Relaxed surfaces of La3Mg3HfNbO12 (Ia-3)

Miller indices refer to the conventional cell with roughly a = 13.0 Å. A slab's termination, or an adsorbate's site, needn't be the most stable one. Unless it was free, the lattice is the bulk crystal's, which may come from another functional.

A (210) slab (16 Hf, 48 La, 48 Mg, 16 Nb and 192 O atoms), relaxed in r2SCAN with the first 126 atoms held:
320
Lattice="12.9459 0 0 0 28.9479 0 0 0 27.2192" pbc="T T F"
O 1.936 9.161 11.584
O 4.537 23.635 11.584
Mg 0 2.893 11.665
La 6.473 2.877 11.657
O 11.576 4.302 11.665
La 0 17.351 11.657
Mg 6.473 17.367 11.665
O 7.843 18.776 11.665
O 7.186 0.543 11.945
O 3.867 2.512 11.877
O 12.233 15.017 11.945
O 2.606 16.985 11.877
O 5.103 4.946 11.987
O 1.37 19.42 11.987
O 12.233 1.188 12.267
O 6.113 13.062 12.334
O 7.186 15.662 12.267
O 0.36 27.536 12.334
Mg 3.236 0.723 12.392
La 9.709 0.715 12.407
Nb 3.236 4.342 12.39
Nb 9.709 4.342 12.39
Mg 3.236 7.962 12.388
La 9.709 7.969 12.372
O 6.113 10.097 12.446
La 1.599 11.579 12.39
Mg 4.857 11.579 12.39
La 8.072 11.579 12.39
Mg 11.33 11.579 12.39
Mg 3.236 15.197 12.392
La 9.709 15.189 12.407
Nb 3.236 18.816 12.39
Nb 9.709 18.816 12.39
Mg 3.236 22.435 12.388
La 9.709 22.443 12.372
O 0.36 24.571 12.446
Mg 1.616 26.053 12.39
La 4.874 26.053 12.39
Mg 8.089 26.053 12.39
La 11.347 26.053 12.39
O 7.186 7.496 12.513
O 12.233 21.97 12.513
O 1.37 3.738 12.793
O 12.233 8.141 12.835
O 5.103 18.212 12.793
O 7.186 22.615 12.835
O 2.606 6.173 12.902
O 3.867 20.647 12.902
O 7.843 4.383 13.115
La 0 5.807 13.122
Mg 6.473 5.791 13.114
O 11.576 18.857 13.115
Mg 0 20.265 13.114
La 6.473 20.281 13.122
O 1.936 13.997 13.196
O 4.537 28.471 13.196
O 10.07 10.403 13.333
O 9.349 24.877 13.333
O 10.34 5.851 13.547
O 9.079 20.324 13.547
O 12.586 12.424 13.61
O 6.833 26.898 13.61
Hf 0 0 13.837
Hf 6.473 0 13.837
O 1.936 0.799 13.834
O 10.07 2.944 13.777
O 8.409 13.675 13.841
Hf 0 14.474 13.837
Hf 6.473 14.474 13.837
O 4.537 15.273 13.834
O 9.349 17.418 13.777
O 11.01 28.149 13.841
O 3.597 11.53 13.897
O 2.876 26.004 13.897
O 6.113 2.05 14.065
O 3.867 8.623 14.128
O 0.36 16.524 14.065
O 2.606 23.097 14.128
O 3.597 4.071 14.341
O 2.876 18.545 14.341
O 8.409 0.477 14.479
O 11.01 14.951 14.479
Mg 0 8.683 14.56
La 6.473 8.667 14.552
O 1.37 10.091 14.56
La 0 23.141 14.552
Mg 6.473 23.157 14.56
O 5.103 24.565 14.56
O 5.76 6.333 14.84
O 9.079 8.301 14.772
O 0.713 20.807 14.84
O 10.34 22.775 14.772
O 7.843 10.736 14.882
O 11.576 25.21 14.882
O 12.586 4.377 15.228
O 0.713 6.978 15.162
O 6.833 18.851 15.228
O 5.76 21.452 15.162
O 12.586 1.412 15.341
La 1.599 2.895 15.285
Mg 4.857 2.895 15.285
La 8.072 2.895 15.285
Mg 11.33 2.895 15.285
La 3.236 6.505 15.302
Mg 9.709 6.512 15.286
Nb 3.236 10.132 15.285
Nb 9.709 10.132 15.285
La 3.236 13.759 15.267
Mg 9.709 13.751 15.283
O 6.833 15.886 15.341
Mg 1.616 17.369 15.285
La 4.874 17.369 15.285
Mg 8.089 17.369 15.285
La 11.347 17.369 15.285
La 3.236 20.979 15.302
Mg 9.709 20.986 15.286
Nb 3.236 24.606 15.285
Nb 9.709 24.606 15.285
La 3.236 28.233 15.267
Mg 9.709 28.225 15.283
O 5.76 13.286 15.407
O 0.713 27.76 15.407
O 11.576 9.527 15.687
O 0.713 13.931 15.73
O 7.843 24.001 15.687
O 5.76 28.405 15.73
O 12.814 1.117 7.898
O 8.19 2.161 7.889
O 11.178 16.709 7.853
O 1.849 18.078 8.045
O 4.6 3.634 8.097
O 0.369 4.909 8.218
Hf 6.707 17.695 8.169
Hf 6.497 2.946 8.316
Hf 12.706 3.011 8.346
O 2.484 11.578 8.341
Hf 12.896 17.449 8.308
O 6.103 19.443 8.3
O 3.807 0.041 8.357
O 2.774 14.57 8.37
O 4.044 26.017 8.416
O 9.534 7.097 8.567
O 9.904 21.621 8.577
O 8.465 17.948 8.678
O 3.028 7.082 8.772
O 5.108 12.947 8.841
O 3.447 21.586 8.817
O 10.929 3.464 8.895
O 10.11 11.186 8.888
La 0.043 11.402 8.88
O 9.228 25.592 8.94
La 6.411 25.915 8.862
O 1.449 27.339 8.885
Mg 6.305 11.472 9.03
Mg 0.157 25.975 9.014
O 0.684 9.309 9.087
O 5.813 23.735 9.093
O 11.517 13.482 9.19
O 7.858 27.902 9.171
Mg 9.555 2.135 9.253
Mg 9.595 9.007 9.297
Mg 9.858 16.615 9.253
Mg 9.783 23.609 9.318
La 3.289 2.129 9.406
Mg 1.623 5.862 9.37
La 11.274 5.925 9.419
La 3.199 9.26 9.413
O 5.587 9.827 9.394
Nb 3.164 12.999 9.351
La 3.112 16.58 9.423
O 0.846 24.309 9.397
Nb 3.319 27.542 9.392
O 6.996 4.352 9.547
Mg 8.161 6.024 9.476
La 1.698 20.398 9.549
Mg 4.83 20.442 9.493
La 8.202 20.55 9.476
Mg 11.279 20.532 9.475
O 12.753 21.661 9.547
La 3.266 23.899 9.452
La 4.787 5.855 9.55
O 6.683 7.173 9.56
Nb 9.778 12.885 9.633
O 12.414 18.838 9.559
O 5.83 1.715 9.694
O 9.067 14.799 9.731
O 0.607 16.194 9.677
O 5.905 16.815 9.673
Nb 9.614 27.35 9.652
O 11.578 26.873 9.799
O 10.217 0.288 9.857
O 7.783 12.408 9.897
La 0.092 0.059 9.953
O 0.772 2.497 9.966
O 1.283 13.022 10.245
Mg 12.904 14.412 10.198
Mg 6.508 28.895 10.192
La 6.313 14.348 10.304
O 5.227 27.455 10.319
O 11.038 8.336 10.399
O 8.391 22.771 10.414
O 2.821 4.637 10.503
O 3.704 19.082 10.505
O 2.578 0.134 10.667
O 0.335 6.651 10.66
O 4.013 14.711 10.698
O 6.178 21.109 10.718
O 8.391 9.47 10.838
Hf 0.021 8.66 10.932
Hf 6.428 8.659 10.865
O 3.568 11.792 10.947
Hf 0.043 23.162 10.86
Hf 6.436 23.189 10.932
O 11.008 23.918 10.876
O 4.53 7.899 11.028
O 10.088 20.187 11.044
O 2.962 26.09 10.982
O 9.335 5.721 11.052
O 12.566 10.792 11.141
O 1.916 22.365 11.062
O 9.073 2.782 11.239
O 10.305 17.26 11.207
O 6.864 25.221 11.174
O 10.048 12.772 11.509
O 9.37 27.199 11.526
O 10.246 11.972 15.792
O 9.182 26.424 15.798
O 8.441 5.279 16.15
O 5.102 10.255 16.106
Mg 6.533 11.583 16.07
La 12.915 11.593 16.128
La 6.529 26.117 16.091
Mg 12.896 26.081 16.055
O 11.007 19.866 16.202
O 1.361 24.664 16.167
O 3.603 1.649 16.26
O 2.871 16.161 16.251
O 2.58 11.719 16.432
O 3.878 26.083 16.471
O 6.04 3.685 16.587
O 2.889 8.719 16.576
O 0.48 18.248 16.581
O 3.527 23.122 16.645
O 11.088 6.559 16.672
O 8.339 21.047 16.685
O 10.12 2.976 16.797
O 1.967 4.817 16.802
Hf 0.069 5.812 16.809
Hf 6.507 5.85 16.758
O 9.314 17.508 16.784
O 4.492 19.339 16.793
Hf 6.403 20.287 16.794
Hf 12.933 20.264 16.804
O 6.94 7.791 16.918
O 9.237 14.507 17.146
O 12.621 22.347 17.103
O 10.23 28.882 17.169
O 9.409 9.913 17.288
O 10.014 24.371 17.317
Mg 6.624 0.014 17.42
O 7.875 1.518 17.425
La 6.594 14.443 17.394
Mg 12.764 14.486 17.393
O 11.583 16.08 17.374
La 12.822 28.913 17.397
O 4.568 6.172 17.507
O 7.384 12.442 17.619
O 1.95 20.742 17.557
O 12.129 26.764 17.737
O 11.734 12.979 17.933
Mg 10.997 22.846 17.905
O 7.64 27.401 17.9
Mg 3.407 4.765 18.049
O 0.588 7.37 18.034
La 11.494 8.565 17.962
O 0.137 10.25 17.973
O 4.984 16.456 18.045
O 5.864 21.86 18.03
La 7.862 23.063 17.979
O 6.322 24.725 17.992
O 2.78 28.391 18.04
Nb 3.413 1.352 18.099
Nb 9.773 1.727 18.094
O 1.448 1.882 18.068
Mg 1.697 9.11 18.108
La 9.684 12.156 18.09
O 3.666 13.989 18.067
Nb 3.047 15.842 18.092
Nb 9.637 16.203 18.063
Mg 3.061 19.235 18.055
La 1.709 23.201 18.05
Mg 4.797 23.602 18.104
La 9.732 26.719 18.081
O 12.185 4.64 18.328
La 9.715 5.33 18.315
Mg 8.165 8.614 18.273
La 4.988 8.86 18.286
Mg 3.107 11.949 18.264
O 7.226 19.145 18.337
La 9.663 19.72 18.339
Mg 3.311 26.451 18.267
O 5.189 0.827 18.524
O 1.242 15.368 18.489
O 7.23 5.122 18.609
O 12.223 19.624 18.625
Mg 12.881 2.957 18.69
Mg 6.512 17.459 18.696
O 11.57 1.532 18.837
La 6.531 3.051 18.807
O 7.857 16.089 18.819
La 12.888 17.473 18.848
O 3.872 3.079 18.876
O 9.614 7.452 18.933
O 2.55 17.592 18.902
O 3.176 10.198 18.977
O 9.793 21.879 18.979
O 3.195 24.632 18.961
O 6.75 9.481 19.199
O 9.015 2.757 19.43
O 10.435 17.249 19.409

A (201) slab (16 Hf, 48 La, 48 Mg, 16 Nb and 192 O atoms), relaxed in r2SCAN with the first 130 atoms held:
320
Lattice="12.9459 0 0 0 28.9479 0 0 0 27.0002" pbc="T T F"
O 5.103 4.745 11.36
O 0.36 8.457 11.358
O 11.01 14.471 11.403
O 7.843 19.219 11.36
O 12.586 22.931 11.358
O 1.936 28.945 11.403
La 3.236 13.044 11.488
Mg 9.709 13.028 11.48
Mg 3.236 27.502 11.48
La 9.709 27.518 11.488
O 8.409 0.641 11.726
O 5.76 12.581 11.659
O 4.537 15.115 11.726
O 7.186 27.055 11.659
O 2.606 10.644 11.819
O 10.34 25.118 11.819
O 10.34 11.289 12.142
O 2.606 25.763 12.142
Hf 0 0 12.203
Hf 6.473 0 12.203
La 0 3.61 12.22
Mg 6.473 3.618 12.204
O 9.349 5.73 12.154
Mg 1.616 7.237 12.203
La 4.874 7.237 12.203
Mg 8.089 7.237 12.203
La 11.347 7.237 12.203
La 0 10.864 12.185
Mg 6.473 10.856 12.201
Hf 0 14.474 12.203
Hf 6.473 14.474 12.203
La 0 18.084 12.22
Mg 6.473 18.092 12.204
O 3.597 20.204 12.154
La 1.599 21.711 12.203
Mg 4.857 21.711 12.203
La 8.072 21.711 12.203
Mg 11.33 21.711 12.203
La 0 25.338 12.185
Mg 6.473 25.33 12.201
O 10.34 3.185 12.264
O 9.349 8.744 12.251
O 2.606 17.659 12.264
O 3.597 23.218 12.251
O 2.606 3.83 12.586
O 10.34 18.304 12.586
O 5.76 1.892 12.746
O 8.409 13.833 12.679
O 7.186 16.366 12.746
O 4.537 28.307 12.679
La 3.236 1.43 12.918
Mg 9.709 1.446 12.925
Mg 3.236 15.92 12.925
La 9.709 15.904 12.918
O 11.01 0.003 13.002
O 0.36 6.017 13.047
O 5.103 9.729 13.046
O 1.936 14.477 13.002
O 12.586 20.491 13.047
O 7.843 24.203 13.046
O 0.713 1.57 13.391
O 2.876 8.18 13.379
O 12.233 16.044 13.391
O 10.07 22.654 13.379
Nb 3.236 10.132 13.65
Nb 9.709 10.132 13.65
O 7.843 10.857 13.61
O 12.586 12.97 13.615
Nb 3.236 24.606 13.65
Nb 9.709 24.606 13.65
O 5.103 25.331 13.61
O 0.36 27.444 13.615
O 6.833 7.293 13.685
O 11.576 9.407 13.69
O 6.113 21.767 13.685
O 1.37 23.881 13.69
O 7.186 4.219 13.909
O 3.597 12.083 13.921
O 5.76 18.693 13.909
O 9.349 26.557 13.921
O 4.537 5.786 14.298
O 1.37 10.534 14.254
O 6.113 14.246 14.253
O 8.409 20.26 14.298
O 11.576 25.008 14.254
O 6.833 28.72 14.253
Mg 3.236 4.344 14.375
La 9.709 4.36 14.382
La 3.236 18.834 14.382
Mg 9.709 18.818 14.375
O 12.233 3.897 14.554
O 11.01 6.431 14.621
O 0.713 18.371 14.554
O 1.936 20.905 14.621
O 9.079 1.96 14.714
O 3.867 16.434 14.714
O 3.867 2.605 15.036
O 10.07 11.519 15.049
O 9.079 17.078 15.036
O 2.876 25.993 15.049
O 2.876 0.06 15.146
Mg 0 2.172 15.096
La 6.473 2.18 15.08
Hf 0 5.79 15.097
Hf 6.473 5.79 15.097
Mg 0 9.407 15.099
La 6.473 9.399 15.115
La 1.599 13.027 15.097
Mg 4.857 13.027 15.097
La 8.072 13.027 15.097
Mg 11.33 13.027 15.097
O 10.07 14.534 15.146
Mg 0 16.646 15.096
La 6.473 16.654 15.08
Hf 0 20.264 15.097
Hf 6.473 20.264 15.097
Mg 0 23.881 15.099
La 6.473 23.873 15.115
Mg 1.616 27.501 15.097
La 4.874 27.501 15.097
Mg 8.089 27.501 15.097
La 11.347 27.501 15.097
O 9.079 8.975 15.158
O 3.867 23.449 15.158
O 3.867 9.619 15.481
O 9.079 24.093 15.481
O 1.936 5.148 15.574
O 0.713 7.682 15.641
O 11.01 19.622 15.574
O 12.233 22.156 15.641
O 4.677 13.543 7.384
O 8.269 28.017 7.384
O 1.455 12.471 7.565
O 11.491 26.945 7.565
O 3.624 0.594 8.081
Nb 3.078 13.114 8.145
Nb 9.946 13.388 8.099
O 9.322 15.068 8.081
Nb 9.868 27.588 8.145
Nb 3 27.862 8.099
O 5.591 7.084 8.173
O 5.902 10.321 8.157
O 7.355 21.558 8.173
O 7.044 24.794 8.157
O 12.78 2.888 8.347
O 0.166 17.362 8.347
O 11.702 13.545 8.359
O 1.244 28.019 8.359
O 6.279 2.806 8.615
O 8.415 8.593 8.627
O 6.667 17.28 8.615
O 4.531 23.067 8.627
O 0.554 6.71 8.696
La 3.219 7.116 8.675
O 12.392 21.184 8.696
La 9.727 21.59 8.675
Mg 9.559 7.109 8.842
Mg 3.387 21.582 8.842
O 1.903 9.154 8.942
O 11.043 23.628 8.942
O 3.819 4.844 8.975
O 9.127 19.318 8.975
Mg 12.911 4.825 9.087
Mg 0.146 12.205 9.073
Mg 0.035 19.298 9.087
Mg 12.8 26.679 9.073
O 10.231 0.117 9.229
La 6.411 5.083 9.229
Hf 6.396 8.653 9.177
La 6.29 12.132 9.21
O 2.715 14.591 9.229
La 6.535 19.557 9.229
Hf 6.55 23.127 9.177
La 6.656 26.606 9.21
Mg 4.925 1.63 9.306
La 1.488 1.788 9.325
Mg 11.41 1.824 9.267
O 8.896 5.433 9.261
Mg 8.021 16.104 9.306
Mg 1.536 16.298 9.267
La 11.458 16.262 9.325
O 4.05 19.907 9.261
La 8.012 1.627 9.449
O 9.925 2.936 9.423
Hf 0.066 8.538 9.404
O 3.721 11.888 9.438
La 4.934 16.101 9.449
O 3.021 17.41 9.423
Hf 12.88 23.012 9.404
O 9.225 26.362 9.438
O 9.171 12.46 9.481
O 3.775 26.934 9.481
O 12.195 10.507 9.555
O 0.75 24.981 9.555
O 10.986 7.981 9.79
O 1.96 22.455 9.79
Mg 3.204 10.037 10.044
Mg 9.742 24.511 10.044
O 6.064 0.239 10.125
O 4.487 8.622 10.134
La 9.589 9.943 10.107
O 6.882 14.713 10.125
O 8.459 23.096 10.134
La 3.357 24.417 10.107
O 1.374 4.02 10.227
O 11.572 18.494 10.227
O 3.542 2.398 10.438
O 9.404 16.872 10.438
O 7.237 10.325 10.494
O 5.709 24.799 10.494
O 11.547 5.031 10.581
O 1.399 19.505 10.581
Nb 9.68 4.354 10.716
O 6.824 7.227 10.726
Nb 3.266 18.828 10.716
O 6.122 21.701 10.726
O 12.588 1.476 10.784
Nb 3.266 4.383 10.758
O 0.358 15.95 10.784
Nb 9.68 18.857 10.758
O 7.823 3.598 10.86
O 0.687 12.844 10.916
O 5.123 18.072 10.86
O 12.259 27.318 10.916
O 2.857 6.34 10.993
O 10.089 20.814 10.993
Mg 9.786 7.255 15.906
O 6.11 11.772 15.945
Mg 3.16 21.729 15.906
O 6.836 26.246 15.945
O 11.62 1.007 15.962
O 8.416 5.867 15.96
La 3.19 7.237 16.012
O 1.326 15.481 15.962
O 4.529 20.341 15.96
La 9.756 21.711 16.012
O 5.753 7.404 16.264
O 3.635 13.943 16.305
O 7.193 21.878 16.264
O 9.311 28.417 16.305
O 6.139 4.245 16.433
O 6.806 18.719 16.433
O 1.432 2.177 16.454
O 11.514 16.651 16.454
O 5.15 0.613 16.614
Nb 3.289 1.495 16.637
Nb 9.759 1.517 16.597
O 12.543 13.18 16.564
O 7.796 15.087 16.614
Nb 3.187 15.991 16.597
Nb 9.657 15.969 16.637
O 0.403 27.654 16.564
O 10.169 3.394 16.732
O 2.777 17.868 16.732
O 12.405 10.085 16.896
O 0.541 24.559 16.896
O 1.914 11.712 17.143
O 11.032 26.186 17.143
O 7.863 1.835 17.248
O 12.63 5.574 17.184
O 5.083 16.309 17.248
O 0.316 20.048 17.184
La 9.845 10.13 17.276
Mg 3.081 10.154 17.257
La 3.101 24.604 17.276
Mg 9.865 24.628 17.257
O 10.562 8.042 17.501
O 2.384 22.516 17.501
O 8.328 12.186 17.607
O 4.618 26.66 17.607
O 7.082 9.567 17.744
O 5.864 24.041 17.744
Mg 6.632 0.472 17.839
O 3.814 2.941 17.78
La 1.718 4.23 17.781
O 2.123 8.585 17.807
Mg 6.314 14.946 17.839
O 9.132 17.415 17.78
La 11.227 18.704 17.781
O 10.823 23.059 17.807
Mg 4.952 4.772 17.901
O 3.353 5.826 17.884
La 12.911 7.895 17.88
Hf 6.335 11.517 17.894
Hf 12.916 11.858 17.923
Mg 7.994 19.246 17.901
O 9.593 20.3 17.884
La 0.035 22.369 17.88
Hf 6.611 25.99 17.894
Hf 0.03 26.332 17.923
La 8.17 4.509 18.042
Mg 6.453 7.669 18.038
La 4.776 18.983 18.042
Mg 6.493 22.143 18.038
O 2.556 0.389 18.093
La 12.891 0.87 18.138
Mg 11.413 4.241 18.104
O 10.39 14.863 18.093
La 0.055 15.344 18.138
Mg 1.533 18.715 18.104
O 10.362 0.955 18.324
O 4.444 11.028 18.323
O 2.584 15.429 18.324
O 8.501 25.501 18.323
Mg 9.785 13.121 18.439
Mg 3.161 27.595 18.439
La 3.244 13.129 18.585
La 9.702 27.603 18.585
O 12.838 3.044 18.713
O 6.446 5.87 18.735
O 11.031 11.701 18.687
O 5.781 13.343 18.662
O 0.108 17.518 18.713
O 6.5 20.344 18.735
O 1.915 26.175 18.687
O 7.165 27.817 18.662
O 9.943 4.952 19.1
O 0.835 13.181 19.145
O 3.003 19.426 19.1
O 12.111 27.655 19.145

A (301) slab (12 Hf, 36 La, 36 Mg, 12 Nb and 144 O atoms), relaxed in r2SCAN with the first 88 atoms held:
240
Lattice="12.9459 0 0 6.473 20.4693 0 0 0 27.9216" pbc="T T F"
O 15.822 18.898 11.749
O 12.233 5.816 11.844
Mg 8.089 17.399 11.914
La 11.347 17.399 11.914
Mg 14.562 17.399 11.914
La 17.82 17.399 11.914
O 5.76 8.512 11.983
O 8.409 10.118 12.147
O 15.822 15.9 12.079
La 3.236 8.718 12.432
Mg 9.709 8.701 12.426
O 14.882 10.802 12.375
La 6.473 13.811 12.444
Mg 12.946 13.816 12.427
O 11.576 19.985 12.396
O 12.586 2.805 12.501
O 16.813 13.396 12.547
O 13.659 8.284 12.667
O 7.843 0.712 12.795
O 9.079 14.08 12.775
Nb 3.236 0 12.937
Nb 9.709 0 12.937
O 3.597 1.97 12.929
Hf 6.473 10.235 12.937
Hf 12.946 10.235 12.937
O 6.833 16.311 12.922
O 9.349 18.499 12.945
O 6.113 4.158 12.952
O 3.867 6.389 13.099
O 18.049 19.757 13.08
O 12.233 12.185 13.208
O 9.079 7.073 13.327
La 6.473 6.659 13.43
Mg 12.946 6.653 13.447
La 9.709 11.751 13.443
Mg 16.182 11.768 13.448
O 13.306 17.664 13.373
O 1.37 0.484 13.479
O 11.01 9.667 13.5
O 4.537 10.351 13.728
O 10.07 4.569 13.796
O 7.186 11.957 13.891
La 1.599 3.07 13.961
Mg 4.857 3.07 13.961
La 8.072 3.07 13.961
Mg 11.33 3.07 13.961
O 13.659 14.653 14.03
O 10.07 1.571 14.126
O 11.01 16.259 14.194
O 14.316 5.657 14.443
O 17.483 16.943 14.421
O 6.833 8.946 14.548
Mg 9.709 14.842 14.473
La 16.182 14.859 14.479
Mg 6.473 19.957 14.474
La 12.946 19.951 14.491
O 15.552 19.537 14.594
O 5.76 14.425 14.714
O 11.576 6.853 14.842
O 10.34 20.221 14.822
O 6.113 1.982 14.969
O 3.597 4.171 14.992
Nb 3.236 6.141 14.984
Nb 9.709 6.141 14.984
O 2.876 8.111 14.976
O 13.306 10.299 14.999
Hf 6.473 16.375 14.984
Hf 12.946 16.375 14.984
O 7.843 5.429 15.127
O 15.552 12.53 15.146
O 7.186 18.326 15.254
O 12.586 3.336 15.42
O 10.34 13.214 15.374
O 5.103 6.625 15.526
Mg 6.473 12.794 15.494
La 12.946 12.799 15.477
O 8.409 15.808 15.547
La 9.709 17.892 15.49
Mg 16.182 17.909 15.495
O 9.349 10.71 15.843
O 14.882 16.492 15.775
O 12.233 18.098 15.938
La 4.874 9.211 16.008
Mg 8.089 9.211 16.008
La 11.347 9.211 16.008
Mg 14.562 9.211 16.008
O 12.233 0.325 16.077
O 9.349 7.712 16.173
O 2.861 7.99 7.583
O 12.133 16.645 7.959
La 11.219 5.371 8.055
O 14.834 18.214 8.092
O 8.402 18.745 8.346
Mg 0.476 1.133 8.39
La 6.778 1.732 8.392
O 9.112 6.57 8.376
O 11.522 7.614 8.395
O 2.296 1.336 8.496
O 7.111 16.284 8.541
La 9.687 16.777 8.471
O 4.831 0.828 8.646
Mg 16.017 16.818 8.576
O 9.107 1.569 8.718
Mg 7.236 5.99 8.742
O 6.418 12.469 8.688
O 10.191 10.163 8.755
O 18.728 20.13 8.774
O 7.008 4.099 8.879
O 5.585 7.289 8.868
Hf 12.943 18.237 8.931
Nb 3.825 8.014 9.027
O 12.821 12.42 8.965
Hf 6.562 18.203 8.967
Mg 9.744 20.076 9.01
Nb 9.79 8.359 9.054
O 10.339 14.528 9.067
O 13.083 5.449 9.249
Mg 6.511 14.474 9.156
La 12.865 14.741 9.245
O 15.384 15.198 9.264
La 16.123 19.91 9.333
O 7.983 8.895 9.414
O 17.493 17.72 9.38
O 10.984 18.487 9.588
O 3.886 9.794 9.686
Mg 5.009 11.563 9.683
O 13.683 20.055 9.71
O 12.947 2.342 9.809
Mg 11.436 11.321 9.762
La 8.082 11.422 9.796
O 16.475 12.725 9.794
O 10.803 4.176 9.938
La 14.567 11.479 10.003
La 3.489 2.328 10.129
Mg 9.701 2.533 10.295
La 12.988 7.589 10.346
Mg 6.65 7.962 10.41
O 7.905 13.884 10.43
O 4.56 4.539 10.458
O 2.736 7.255 10.458
O 13.327 17.107 10.469
O 5.108 14.942 10.619
O 6.015 2.158 10.664
Hf 12.924 4.054 10.824
O 10.372 7.909 10.788
O 12.635 10.099 10.821
Nb 16.192 14.346 10.833
Hf 6.456 4.083 10.875
O 7.298 6.148 10.918
O 10.121 12.325 10.873
Nb 9.76 14.312 10.876
O 9.37 16.322 10.877
O 6.814 18.459 10.911
O 2.621 0.192 11.078
O 14.315 13.572 11.092
Mg 6.497 0.413 11.326
O 10.383 0.923 11.281
O 6.119 11.43 11.297
La 12.916 0.542 11.389
Mg 3.239 5.499 11.404
O 11.637 14.847 11.415
O 8.487 3.549 11.541
O 1.859 4.142 11.497
La 9.7 5.52 11.542
O 1.93 2.04 16.245
Mg 3.155 0.542 16.477
O 8.393 2.601 16.53
La 12.847 5.508 16.502
Mg 6.472 5.668 16.543
O 5.165 11.72 16.494
O 10.353 5.216 16.614
O 12.533 15.14 16.613
La 9.689 0.524 16.709
O 7.212 0.07 16.754
O 7.838 12.985 16.84
O 2.555 5.896 16.871
Hf 12.871 1.946 17.008
Hf 6.506 1.985 17.009
O 13.293 8.126 16.988
Nb 16.232 12.334 17.01
O 16.633 14.222 17.035
O 15.867 10.221 17.061
Nb 9.725 12.253 17.091
O 6.199 16.423 17.103
O 17.002 18.612 17.055
O 5.862 3.97 17.213
O 11.583 11.559 17.304
O 4.543 1.374 17.534
O 6.857 9.505 17.45
O 14.394 12.588 17.491
O 9.17 19.21 17.485
O 11.027 2.3 17.647
La 3.424 3.613 17.6
Mg 9.643 3.614 17.637
Mg 13.227 18.81 17.569
La 6.43 18.978 17.694
La 8.08 15.121 17.895
O 10.007 13.809 18.136
O 6.962 6.553 18.23
Mg 4.951 15.305 18.216
La 14.566 15.285 18.159
Mg 11.496 14.955 18.297
O 4.484 8.183 18.354
O 0.549 0.736 18.509
O 13.834 3.72 18.524
O 14.414 17.621 18.465
La 9.577 6.646 18.565
Mg 3.352 6.652 18.557
O 11.037 8.805 18.635
O 10.155 16.568 18.598
O 8.911 11.355 18.658
La 6.411 11.914 18.666
Mg 12.996 12.072 18.758
Nb 16.324 18.27 18.813
O 12.156 6.294 18.86
Hf 12.986 8.289 18.906
O 3.883 12.016 18.863
Nb 10.161 18.426 18.93
O 11.826 19.206 18.881
O 15.693 20.013 18.898
Hf 6.476 8.442 19.01
O 6.345 14.155 18.976
O 8.838 4.617 19.102
O 16.502 16.271 19.096
O 6.547 2.205 19.162
O 4.236 5.093 19.245
O 12.888 14.014 19.248
Mg 9.556 9.766 19.368
La 3.244 9.936 19.418
O 13.678 10.122 19.386
La 6.505 4.505 19.452
Mg 13.75 5.413 19.485
O 18.083 18.505 19.472
Mg 1.346 2.063 19.565
O 14.641 7.182 19.556
O 8.355 8.358 19.808
La 4.845 0.923 19.873
O 3.165 2.259 19.903
O 5.638 9.965 20.005
O 9.519 19.138 20.418
